Relaxed structures: P-4m2 AlGaAs2(100) [zincblende (110)] on P63/mmc LaSeF(10-12)

6 cells of AlGaAs2(100) on 3 of LaSeF(10-12), with [010] along [4-2-2-3]; the film is strained by +4.9% and −3.0% in the plane and −0.9% along its normal. The learned potential PET-MAD placed the film on the substrate, for up to three pairs of terminations. DFT then relaxed up to 6 Å on each side of the interface, with the rest of the substrate held and the rest of the film rigid, and the same atoms of each slab alone.

The interface (36 Al, 72 As, 42 F, 36 Ga, 42 La and 42 Se atoms), relaxed in r2SCAN+rVV10:
270
Lattice="4.2054 10.9627 0 -12.6161 0 0 0 0 56" pbc="T T F"
F -6.304 9.999 7.134
F -2.098 9.999 7.134
F 2.107 9.999 7.134
Se -10.516 2.071 7.599
Se -6.31 2.071 7.599
Se -2.105 2.071 7.599
La -8.41 4.221 7.642
La -4.205 4.221 7.642
La 0 4.221 7.642
Se -8.414 7.38 7.822
Se -4.208 7.38 7.822
Se -0.003 7.38 7.822
F -10.514 5.147 8.067
F -6.309 5.147 8.067
F -2.103 5.147 8.067
La -8.406 10.403 8.086
La -4.201 10.403 8.086
La 0.005 10.403 8.086
F -8.408 1.192 9.897
F -4.203 1.192 9.897
F 0.002 1.192 9.897
La -6.307 6.835 9.917
La -2.102 6.835 9.917
La 2.103 6.835 9.917
Se -6.307 9.865 10.431
Se -2.102 9.865 10.431
Se 2.104 9.865 10.431
Se -8.416 4.351 10.492
Se -4.211 4.351 10.492
Se -0.006 4.351 10.492
La -10.51 1.96 10.868
La -6.305 1.96 10.868
La -2.099 1.96 10.868
F -8.408 7.522 10.959
F -4.202 7.522 10.959
F 0.003 7.522 10.959
F -10.513 3.621 12.718
F -6.308 3.621 12.718
F -2.103 3.621 12.718
La -8.411 9.102 12.718
La -4.205 9.102 12.718
La 0 9.102 12.718
Se -8.411 1.283 13.172
Se -4.205 1.283 13.172
Se 0 1.283 13.172
Se -6.308 6.765 13.172
Se -2.103 6.765 13.172
Se 2.103 6.765 13.172
La -8.411 4.428 13.625
La -4.205 4.428 13.625
La 0 4.428 13.625
F -6.308 9.909 13.625
F -2.103 9.909 13.625
F 2.103 9.909 13.625
La -10.513 0.559 15.44
La -6.308 0.559 15.44
La -2.103 0.559 15.44
F -8.411 6.041 15.44
F -4.205 6.041 15.44
F 0 6.041 15.44
Se -10.513 3.703 15.894
Se -6.308 3.703 15.894
Se -2.103 3.703 15.894
Se -8.411 9.185 15.894
Se -4.205 9.185 15.894
Se 0 9.185 15.894
F -8.411 1.366 16.347
F -4.205 1.366 16.347
F 0 1.366 16.347
La -6.308 6.847 16.347
La -2.103 6.847 16.347
La 2.103 6.847 16.347
La -8.411 2.979 18.162
La -4.205 2.979 18.162
La 0 2.979 18.162
F -6.308 8.46 18.162
F -2.103 8.46 18.162
F 2.103 8.46 18.162
Se -10.513 0.642 18.615
Se -6.308 0.642 18.615
Se -2.103 0.642 18.615
Se -8.411 6.123 18.615
Se -4.205 6.123 18.615
Se 0 6.123 18.615
F -10.513 3.786 19.069
F -6.308 3.786 19.069
F -2.103 3.786 19.069
La -8.411 9.267 19.069
La -4.205 9.267 19.069
La 0 9.267 19.069
La -10.446 5.415 20.844
La -2.133 5.446 20.846
F -4.207 10.892 20.761
F 0.009 10.895 20.836
La -6.272 5.425 20.856
F -8.457 10.812 20.96
Se -4.187 3.076 21.308
Se 0.025 3.09 21.286
Se -6.271 8.552 21.266
Se -8.453 3.068 21.382
Se -2.022 8.509 21.515
Se 1.925 8.498 21.493
F -8.38 6.309 21.612
La -6.336 0.653 21.817
La -10.516 0.714 21.865
La -2.128 0.706 21.897
F -4.102 6.206 21.868
F -0.562 5.907 22.652
La -8.327 7.809 23.509
F -2.076 2.557 23.621
F -6.366 2.261 23.704
La -4.414 7.904 23.706
Se -6.355 5.418 23.795
Se -10.363 5.584 23.837
Se -4.28 10.921 23.801
Se -4.194 0.084 24.004
La -0.021 8.027 23.952
F -10.623 2.492 24.057
Se -8.402 10.916 24.085
La -0.076 3.782 24.212
La -4.28 3.153 24.308
La -8.375 3.088 24.509
F -6.443 8.556 24.473
Se -2.595 5.551 24.912
F -1.888 8.713 25.423
F -8.532 7.077 25.791
As 2.037 9.476 26.644
Al 4.014 10.938 26.559
As -7.559 0.63 26.82
As -6.018 4.092 26.825
As 0.811 5.987 26.755
As -0.672 2.358 26.855
As -4.696 7.865 26.853
Al -2.691 9.219 26.938
Al -3.958 5.61 26.98
Al -9.681 7.288 27.079
Al 1.163 3.759 27.539
Al -5.7 1.859 27.61
As -6.946 10.531 28.594
Ga -8.981 0.788 28.795
Ga -0.514 6.365 28.83
Ga -6.11 8.252 28.777
As -1.205 8.701 28.837
Ga 0.961 9.855 28.798
As -9.537 3.177 28.867
Ga -7.428 4.546 28.866
As -2.588 5.032 28.913
As -8.156 6.843 28.923
As -3.856 1.254 28.969
Ga -1.89 2.732 28.95
As -7.556 0.425 30.819
As 0.904 5.946 30.828
As -4.738 7.785 30.81
Al -2.611 9.067 30.837
As 2.335 9.565 30.831
Al -8.169 10.878 30.752
Al -5.413 1.717 30.866
As -0.45 2.253 30.868
Al -10.998 3.624 30.868
As -6.074 4.064 30.857
Al -4.015 5.462 30.858
Al -9.594 7.242 30.867
Ga -8.894 0.861 32.821
As -3.989 1.356 32.821
Ga -1.885 2.688 32.821
As -9.596 3.183 32.821
Ga -7.492 4.515 32.821
As -2.587 5.01 32.821
Ga -0.483 6.342 32.821
As -8.195 6.837 32.821
Ga -6.09 8.169 32.821
As -1.186 8.664 32.821
Ga 0.919 9.996 32.821
As -6.793 10.491 32.821
As -7.486 0.448 34.802
Al -5.388 1.778 34.802
As -0.477 2.275 34.802
Al -10.995 3.605 34.802
As -6.084 4.102 34.802
Al -3.986 5.432 34.802
As 0.925 5.929 34.802
Al -9.594 7.259 34.802
As -4.682 7.756 34.802
Al -2.585 9.086 34.802
As 2.327 9.584 34.802
Al -8.192 10.913 34.802
Ga -8.894 0.861 36.782
As -3.989 1.356 36.782
Ga -1.885 2.688 36.782
As -9.596 3.183 36.782
Ga -7.492 4.515 36.782
As -2.587 5.01 36.782
Ga -0.483 6.342 36.782
As -8.195 6.837 36.782
Ga -6.09 8.169 36.782
As -1.186 8.664 36.782
Ga 0.919 9.996 36.782
As -6.793 10.491 36.782
As -7.486 0.448 38.763
Al -5.388 1.778 38.763
As -0.477 2.275 38.763
Al -10.995 3.605 38.763
As -6.084 4.102 38.763
Al -3.986 5.432 38.763
As 0.925 5.929 38.763
Al -9.594 7.259 38.763
As -4.682 7.756 38.763
Al -2.585 9.086 38.763
As 2.327 9.584 38.763
Al -8.192 10.913 38.763
Ga -8.894 0.861 40.744
As -3.989 1.356 40.743
Ga -1.885 2.688 40.744
As -9.596 3.183 40.743
Ga -7.492 4.515 40.744
As -2.587 5.01 40.743
Ga -0.483 6.342 40.744
As -8.195 6.837 40.743
Ga -6.09 8.169 40.744
As -1.186 8.664 40.743
Ga 0.919 9.996 40.744
As -6.793 10.491 40.743
As -7.486 0.448 42.724
Al -5.388 1.778 42.724
As -0.477 2.275 42.724
Al -10.995 3.605 42.724
As -6.084 4.102 42.724
Al -3.986 5.432 42.724
As 0.925 5.929 42.724
Al -9.594 7.259 42.724
As -4.682 7.756 42.724
Al -2.585 9.086 42.724
As 2.327 9.584 42.724
Al -8.192 10.913 42.724
Ga -8.905 0.878 44.683
As -4.011 1.379 44.721
Ga -1.897 2.705 44.683
As -9.618 3.206 44.721
Ga -7.504 4.532 44.683
As -2.61 5.034 44.721
Ga -0.495 6.359 44.683
As -8.217 6.861 44.721
Ga -6.102 8.186 44.683
As -1.208 8.688 44.721
Ga 0.907 10.013 44.683
As -6.815 10.515 44.721
As -7.473 0.452 46.665
As -0.464 2.279 46.665
As -6.071 4.106 46.665
As 0.938 5.933 46.665
As -4.669 7.76 46.665
As 2.34 9.587 46.665
Al -5.376 1.786 46.772
Al -10.983 3.613 46.772
Al -3.974 5.44 46.772
Al -9.581 7.267 46.772
Al -2.572 9.095 46.772
Al -8.179 10.922 46.772
Ga -9.29 1.013 48.167
Ga -2.282 2.84 48.167
Ga -7.889 4.667 48.167
Ga -0.88 6.494 48.167
Ga -6.487 8.321 48.167
Ga 0.522 10.148 48.167
As -4.112 1.432 48.863
As -9.719 3.259 48.863
As -2.71 5.087 48.863
As -8.318 6.914 48.863
As -1.309 8.741 48.863
As -6.916 10.568 48.863

The strained slab of P-4m2 AlGaAs2(100) [zincblende (110)] alone (36 Al, 72 As and 36 Ga atoms), relaxed in r2SCAN+rVV10:
144
Lattice="4.2054 10.9627 0 -12.6161 0 0 0 0 35.84" pbc="T T F"
As -7.625 0.535 6.819
As -0.616 2.362 6.82
As -6.223 4.189 6.819
As 0.786 6.016 6.82
As -4.821 7.843 6.819
As 2.188 9.671 6.82
Al -0.174 0.112 7.5
Al -5.781 1.939 7.5
Al 1.228 3.766 7.5
Al -4.38 5.593 7.5
Al 2.629 7.421 7.5
Al -2.978 9.248 7.5
Ga -8.869 0.874 8.929
Ga -1.86 2.702 8.929
Ga -7.467 4.529 8.929
Ga -0.458 6.356 8.929
Ga -6.065 8.183 8.929
Ga 0.943 10.01 8.929
As -3.965 1.375 9.011
As -9.572 3.202 9.011
As -2.563 5.029 9.011
As -8.17 6.856 9.011
As -1.161 8.683 9.011
As -6.768 10.51 9.011
As -7.507 0.459 10.973
Al -5.395 1.782 11.002
As -0.498 2.286 10.974
Al -11.002 3.61 11.002
As -6.105 4.113 10.973
Al -3.993 5.437 11.002
As 0.904 5.941 10.974
Al -9.601 7.264 11.002
As -4.703 7.768 10.973
Al -2.592 9.091 11.002
As 2.306 9.595 10.974
Al -8.199 10.918 11.002
Ga -8.889 0.873 12.97
As -3.984 1.368 12.969
Ga -1.88 2.7 12.97
As -9.591 3.195 12.969
Ga -7.487 4.527 12.97
As -2.583 5.022 12.969
Ga -0.478 6.354 12.97
As -8.19 6.849 12.969
Ga -6.085 8.181 12.97
As -1.181 8.677 12.969
Ga 0.924 10.009 12.97
As -6.788 10.504 12.969
As -7.481 0.46 14.95
Al -5.383 1.79 14.95
As -0.472 2.287 14.95
Al -10.99 3.617 14.95
As -6.079 4.114 14.95
Al -3.981 5.444 14.95
As 0.93 5.942 14.95
Al -9.589 7.271 14.95
As -4.677 7.769 14.95
Al -2.58 9.098 14.95
As 2.332 9.596 14.95
Al -8.187 10.926 14.95
Ga -8.889 0.873 16.931
As -3.984 1.368 16.931
Ga -1.88 2.7 16.931
As -9.591 3.195 16.931
Ga -7.487 4.527 16.931
As -2.583 5.022 16.931
Ga -0.478 6.354 16.931
As -8.19 6.849 16.931
Ga -6.085 8.181 16.931
As -1.181 8.677 16.931
Ga 0.924 10.009 16.931
As -6.788 10.504 16.931
As -7.481 0.46 18.911
Al -5.383 1.79 18.912
As -0.472 2.287 18.911
Al -10.99 3.617 18.912
As -6.079 4.114 18.911
Al -3.981 5.444 18.912
As 0.93 5.942 18.911
Al -9.589 7.271 18.912
As -4.677 7.769 18.911
Al -2.58 9.098 18.912
As 2.332 9.596 18.911
Al -8.187 10.926 18.912
Ga -8.889 0.873 20.892
As -3.984 1.368 20.892
Ga -1.88 2.7 20.892
As -9.591 3.195 20.892
Ga -7.487 4.527 20.892
As -2.583 5.022 20.892
Ga -0.478 6.354 20.892
As -8.19 6.849 20.892
Ga -6.085 8.181 20.892
As -1.181 8.677 20.892
Ga 0.924 10.009 20.892
As -6.788 10.504 20.892
As -7.481 0.46 22.873
Al -5.383 1.79 22.873
As -0.472 2.287 22.873
Al -10.99 3.617 22.873
As -6.079 4.114 22.873
Al -3.981 5.444 22.873
As 0.93 5.942 22.873
Al -9.589 7.271 22.873
As -4.677 7.769 22.873
Al -2.58 9.098 22.873
As 2.332 9.596 22.873
Al -8.187 10.926 22.873
Ga -8.901 0.89 24.832
Ga -1.892 2.717 24.832
Ga -7.499 4.544 24.832
Ga -0.49 6.371 24.832
Ga -6.097 8.198 24.832
Ga 0.912 10.026 24.832
As -4.006 1.391 24.87
As -9.614 3.219 24.87
As -2.605 5.046 24.87
As -8.212 6.873 24.87
As -1.203 8.7 24.87
As -6.81 10.527 24.87
As -7.468 0.464 26.814
As -0.459 2.291 26.814
As -6.066 4.118 26.814
As 0.943 5.945 26.814
As -4.664 7.772 26.814
As 2.345 9.6 26.814
Al -5.371 1.798 26.921
Al -10.978 3.625 26.921
Al -3.969 5.452 26.921
Al -9.576 7.28 26.921
Al -2.567 9.107 26.921
Al -8.174 10.934 26.921
Ga -9.286 1.025 28.315
Ga -2.277 2.852 28.315
Ga -7.884 4.679 28.315
Ga -0.875 6.506 28.315
Ga -6.482 8.333 28.315
Ga 0.527 10.16 28.315
As -4.107 1.445 29.012
As -9.714 3.272 29.012
As -2.706 5.099 29.012
As -8.313 6.926 29.012
As -1.304 8.753 29.012
As -6.911 10.58 29.012

The interface (36 Al, 72 As, 42 F, 36 Ga, 42 La and 42 Se atoms), relaxed in r2SCAN+rVV10:
270
Lattice="4.2054 10.9627 0 -12.6161 0 0 0 0 56" pbc="T T F"
F -6.304 9.999 7.07
F -2.098 9.999 7.07
F 2.107 9.999 7.07
Se -10.516 2.071 7.535
Se -6.31 2.071 7.535
Se -2.105 2.071 7.535
La -8.41 4.221 7.578
La -4.205 4.221 7.578
La 0 4.221 7.578
Se -8.414 7.38 7.758
Se -4.208 7.38 7.758
Se -0.003 7.38 7.758
F -10.514 5.147 8.002
F -6.309 5.147 8.002
F -2.103 5.147 8.002
La -8.406 10.403 8.022
La -4.201 10.403 8.022
La 0.005 10.403 8.022
F -8.408 1.192 9.833
F -4.203 1.192 9.833
F 0.002 1.192 9.833
La -6.307 6.835 9.853
La -2.102 6.835 9.853
La 2.103 6.835 9.853
Se -8.416 4.351 10.428
Se -4.211 4.351 10.428
Se -0.006 4.351 10.428
Se -6.307 9.865 10.367
Se -2.102 9.865 10.367
Se 2.104 9.865 10.367
La -10.51 1.96 10.804
La -6.305 1.96 10.804
La -2.099 1.96 10.804
F -8.408 7.522 10.895
F -4.202 7.522 10.895
F 0.003 7.522 10.895
F -10.513 3.621 12.654
F -6.308 3.621 12.654
F -2.103 3.621 12.654
La -8.411 9.102 12.654
La -4.205 9.102 12.654
La 0 9.102 12.654
Se -8.411 1.283 13.108
Se -4.205 1.283 13.108
Se 0 1.283 13.108
Se -6.308 6.765 13.108
Se -2.103 6.765 13.108
Se 2.103 6.765 13.108
La -8.411 4.428 13.561
La -4.205 4.428 13.561
La 0 4.428 13.561
F -6.308 9.909 13.561
F -2.103 9.909 13.561
F 2.103 9.909 13.561
La -10.513 0.559 15.376
La -6.308 0.559 15.376
La -2.103 0.559 15.376
F -8.411 6.041 15.376
F -4.205 6.041 15.376
F 0 6.041 15.376
Se -10.513 3.703 15.829
Se -6.308 3.703 15.829
Se -2.103 3.703 15.829
Se -8.411 9.185 15.829
Se -4.205 9.185 15.829
Se 0 9.185 15.829
F -8.411 1.366 16.283
F -4.205 1.366 16.283
F 0 1.366 16.283
La -6.308 6.847 16.283
La -2.103 6.847 16.283
La 2.103 6.847 16.283
La -8.411 2.979 18.098
La -4.205 2.979 18.098
La 0 2.979 18.098
F -6.308 8.46 18.098
F -2.103 8.46 18.098
F 2.103 8.46 18.098
Se -10.513 0.642 18.551
Se -6.308 0.642 18.551
Se -2.103 0.642 18.551
Se -8.411 6.123 18.551
Se -4.205 6.123 18.551
Se 0 6.123 18.551
F -10.513 3.786 19.005
F -6.308 3.786 19.005
F -2.103 3.786 19.005
La -8.411 9.267 19.005
La -4.205 9.267 19.005
La 0 9.267 19.005
F -8.417 10.868 20.734
La -10.513 5.417 20.777
La -2.127 5.404 20.827
La -6.319 5.459 20.827
F -4.202 10.882 20.78
F -0.019 10.807 20.956
Se -4.209 3.013 21.217
Se 2.094 8.534 21.228
Se -0.021 3.025 21.306
Se -8.388 3.069 21.255
Se -2.201 8.512 21.276
Se -6.28 8.514 21.406
F -0.03 6.241 21.61
F -8.391 6.233 21.723
La -10.519 0.636 21.764
La -6.347 0.654 21.822
La -2.079 0.661 21.811
F -4.267 6.091 22.015
La -0.046 7.814 23.418
F -6.286 2.423 23.606
La -8.648 7.867 23.577
F -10.506 2.253 23.669
F -2.121 2.273 23.831
Se 2.059 5.407 23.782
La -4.253 7.981 23.774
Se -8.434 10.834 23.793
Se -8.402 0.086 23.943
Se -1.875 5.307 23.962
La -4.206 3.461 24.105
Se -4.17 0.019 24.162
La -8.424 3.211 24.196
La 0.056 3.044 24.346
Se -6.514 5.573 24.327
F -2.089 8.285 24.422
F 1.864 8.43 24.449
F -5.98 8.655 25.419
Ga -4.363 0.129 26.672
As -11.744 0.695 26.789
As -8.909 7.953 26.789
As -2.222 9.798 26.827
As -4.861 2.523 26.919
As -10.29 4.146 26.853
As -3.522 6.188 26.862
Ga -6.883 9.287 27.009
Ga -8.391 5.699 27.268
Ga -3.01 3.962 27.527
Ga -1.652 7.604 27.469
Ga -9.93 1.925 27.669
As 1.519 10.665 28.658
Al -0.525 0.93 28.801
Al 2.318 8.373 28.776
As -1.161 3.301 28.918
Al 0.928 4.646 28.857
Al -4.76 6.551 28.939
As 0.241 6.978 28.866
As -5.422 8.876 28.947
Al -6.093 2.848 28.988
As -6.798 5.156 28.998
Al -3.261 10.076 28.986
As -8.103 1.445 29.092
Ga -3.947 0.061 30.8
As -11.78 0.597 30.878
As -4.675 2.392 30.929
Ga -2.612 3.76 30.925
As -10.341 4.255 30.896
Ga -8.261 5.609 30.931
As -3.31 6.09 30.899
Ga -1.181 7.389 30.901
As -8.968 7.936 30.858
Ga -6.85 9.239 30.907
Ga -9.667 1.918 30.959
As -1.856 9.715 30.951
Al -0.513 1.003 32.881
As -8.217 1.5 32.881
Al -6.12 2.83 32.881
As -1.208 3.328 32.881
Al 0.889 4.657 32.881
As -6.815 5.155 32.881
Al -4.718 6.484 32.881
As 0.194 6.982 32.881
Al 2.291 8.312 32.881
As -5.414 8.809 32.881
Al -3.316 10.139 32.881
As 1.595 10.636 32.881
Ga -4.018 0.086 34.862
As -11.73 0.581 34.862
Ga -9.625 1.913 34.862
As -4.721 2.408 34.862
Ga -2.616 3.74 34.862
As -10.328 4.235 34.862
Ga -8.223 5.567 34.862
As -3.319 6.062 34.862
Ga -1.214 7.395 34.862
As -8.926 7.89 34.862
Ga -6.822 9.222 34.862
As -1.917 9.717 34.862
Al -0.513 1.003 36.843
As -8.217 1.5 36.843
Al -6.12 2.83 36.843
As -1.208 3.328 36.843
Al 0.889 4.657 36.843
As -6.815 5.155 36.843
Al -4.718 6.484 36.843
As 0.194 6.982 36.843
Al 2.291 8.312 36.843
As -5.414 8.809 36.843
Al -3.316 10.139 36.843
As 1.595 10.636 36.843
Ga -4.018 0.086 38.823
As -11.73 0.581 38.823
Ga -9.625 1.913 38.823
As -4.721 2.408 38.823
Ga -2.616 3.74 38.823
As -10.328 4.235 38.823
Ga -8.223 5.567 38.823
As -3.319 6.062 38.823
Ga -1.214 7.395 38.823
As -8.926 7.89 38.823
Ga -6.822 9.222 38.823
As -1.917 9.717 38.823
Al -0.513 1.003 40.804
As -8.217 1.5 40.804
Al -6.12 2.83 40.804
As -1.208 3.328 40.804
Al 0.889 4.657 40.804
As -6.815 5.155 40.804
Al -4.718 6.484 40.804
As 0.194 6.982 40.804
Al 2.291 8.312 40.804
As -5.414 8.809 40.804
Al -3.316 10.139 40.804
As 1.595 10.636 40.804
Ga -4.018 0.086 42.784
As -11.73 0.581 42.784
Ga -9.625 1.913 42.784
As -4.721 2.408 42.784
Ga -2.616 3.74 42.784
As -10.328 4.235 42.784
Ga -8.223 5.567 42.784
As -3.319 6.062 42.784
Ga -1.214 7.395 42.784
As -8.926 7.89 42.784
Ga -6.822 9.222 42.784
As -1.917 9.717 42.784
Al -0.527 0.992 44.752
As -8.239 1.492 44.772
Al -6.134 2.819 44.752
As -1.23 3.319 44.772
Al 0.875 4.646 44.752
As -6.837 5.146 44.772
Al -4.732 6.474 44.752
As 0.172 6.973 44.772
Al 2.277 8.301 44.752
As -5.435 8.8 44.772
Al -3.33 10.128 44.752
As 1.573 10.627 44.772
As -11.716 0.586 46.735
As -4.707 2.413 46.735
As -10.314 4.241 46.735
As -3.306 6.068 46.735
As -8.913 7.895 46.735
As -1.904 9.722 46.735
Ga -4 0.088 46.818
Ga -9.607 1.915 46.818
Ga -2.598 3.742 46.818
Ga -8.206 5.57 46.818
Ga -1.197 7.397 46.818
Ga -6.804 9.224 46.818
Al -0.903 1.156 48.26
Al -6.51 2.983 48.26
Al 0.499 4.81 48.26
Al -5.109 6.638 48.26
Al 1.901 8.465 48.26
Al -3.707 10.292 48.26
As -8.361 1.582 48.925
As -1.352 3.409 48.925
As -6.959 5.236 48.925
As 0.049 7.063 48.925
As -5.558 8.89 48.925
As 1.451 10.717 48.925

The strained slab of P-4m2 AlGaAs2(100) [zincblende (110)] alone (36 Al, 72 As and 36 Ga atoms), relaxed in r2SCAN+rVV10:
144
Lattice="4.2054 10.9627 0 -12.6161 0 0 0 0 35.84" pbc="T T F"
As -11.899 0.629 6.827
As -4.89 2.456 6.827
As -10.497 4.283 6.827
As -3.488 6.11 6.827
As -9.095 7.937 6.827
As -2.086 9.764 6.827
Ga -4.461 0.209 7.529
Ga -10.068 2.036 7.53
Ga -3.059 3.863 7.529
Ga -8.667 5.69 7.53
Ga -1.657 7.517 7.529
Ga -7.265 9.344 7.53
Al -0.539 0.987 8.922
Al -6.146 2.814 8.922
Al 0.863 4.641 8.922
Al -4.745 6.468 8.922
Al 2.264 8.295 8.922
Al -3.343 10.122 8.922
As -8.245 1.48 9.031
As -1.236 3.307 9.03
As -6.843 5.135 9.031
As 0.166 6.962 9.031
As -5.441 8.789 9.031
As 1.568 10.616 9.031
Ga -4.068 0.081 11.012
As -11.788 0.583 10.972
Ga -9.675 1.908 11.012
As -4.779 2.41 10.972
Ga -2.666 3.735 11.012
As -10.386 4.237 10.972
Ga -8.273 5.562 11.012
As -3.377 6.064 10.972
Ga -1.264 7.389 11.012
As -8.984 7.891 10.972
Ga -6.871 9.217 11.012
As -1.975 9.719 10.972
Al -0.551 0.98 12.97
As -8.256 1.477 12.97
Al -6.158 2.807 12.97
As -1.247 3.304 12.97
Al 0.851 4.634 12.97
As -6.854 5.131 12.97
Al -4.756 6.461 12.97
As 0.155 6.958 12.97
Al 2.252 8.288 12.97
As -5.452 8.786 12.97
Al -3.355 10.115 12.97
As 1.557 10.613 12.97
Ga -4.056 0.063 14.95
As -11.768 0.558 14.95
Ga -9.664 1.89 14.95
As -4.759 2.385 14.95
Ga -2.655 3.717 14.95
As -10.366 4.212 14.95
Ga -8.262 5.544 14.95
As -3.358 6.039 14.95
Ga -1.253 7.371 14.95
As -8.965 7.866 14.95
Ga -6.86 9.198 14.95
As -1.956 9.693 14.95
Al -0.551 0.98 16.931
As -8.256 1.477 16.931
Al -6.158 2.807 16.931
As -1.247 3.304 16.931
Al 0.851 4.634 16.931
As -6.854 5.131 16.931
Al -4.756 6.461 16.931
As 0.155 6.958 16.931
Al 2.252 8.288 16.931
As -5.452 8.786 16.931
Al -3.355 10.115 16.931
As 1.557 10.613 16.931
Ga -4.056 0.063 18.912
As -11.768 0.558 18.911
Ga -9.664 1.89 18.912
As -4.759 2.385 18.911
Ga -2.655 3.717 18.912
As -10.366 4.212 18.911
Ga -8.262 5.544 18.912
As -3.358 6.039 18.911
Ga -1.253 7.371 18.912
As -8.965 7.866 18.911
Ga -6.86 9.198 18.912
As -1.956 9.693 18.911
Al -0.551 0.98 20.892
As -8.256 1.477 20.892
Al -6.158 2.807 20.892
As -1.247 3.304 20.892
Al 0.851 4.634 20.892
As -6.854 5.131 20.892
Al -4.756 6.461 20.892
As 0.155 6.958 20.892
Al 2.252 8.288 20.892
As -5.452 8.786 20.892
Al -3.355 10.115 20.892
As 1.557 10.613 20.892
Ga -4.056 0.063 22.873
As -11.768 0.558 22.873
Ga -9.664 1.89 22.873
As -4.759 2.385 22.873
Ga -2.655 3.717 22.873
As -10.366 4.212 22.873
Ga -8.262 5.544 22.873
As -3.358 6.039 22.873
Ga -1.253 7.371 22.873
As -8.965 7.866 22.873
Ga -6.86 9.198 22.873
As -1.956 9.693 22.873
Al -0.565 0.969 24.841
Al -6.172 2.796 24.841
Al 0.837 4.623 24.841
Al -4.771 6.45 24.841
Al 2.238 8.277 24.841
Al -3.369 10.104 24.841
As -8.277 1.468 24.861
As -1.268 3.296 24.861
As -6.876 5.123 24.861
As 0.133 6.95 24.861
As -5.474 8.777 24.861
As 1.535 10.604 24.861
As -11.755 0.563 26.823
As -4.746 2.39 26.823
As -10.353 4.217 26.823
As -3.344 6.044 26.823
As -8.951 7.871 26.823
As -1.942 9.699 26.823
Ga -4.039 0.065 26.906
Ga -9.646 1.892 26.906
Ga -2.637 3.719 26.906
Ga -8.244 5.546 26.906
Ga -1.235 7.373 26.906
Ga -6.842 9.2 26.906
Al -0.942 1.133 28.348
Al -6.549 2.96 28.348
Al 0.46 4.787 28.348
Al -5.147 6.614 28.348
Al 1.862 8.441 28.348
Al -3.745 10.268 28.348
As -8.4 1.558 29.013
As -1.391 3.386 29.013
As -6.998 5.213 29.013
As 0.011 7.04 29.013
As -5.596 8.867 29.013
As 1.413 10.694 29.013
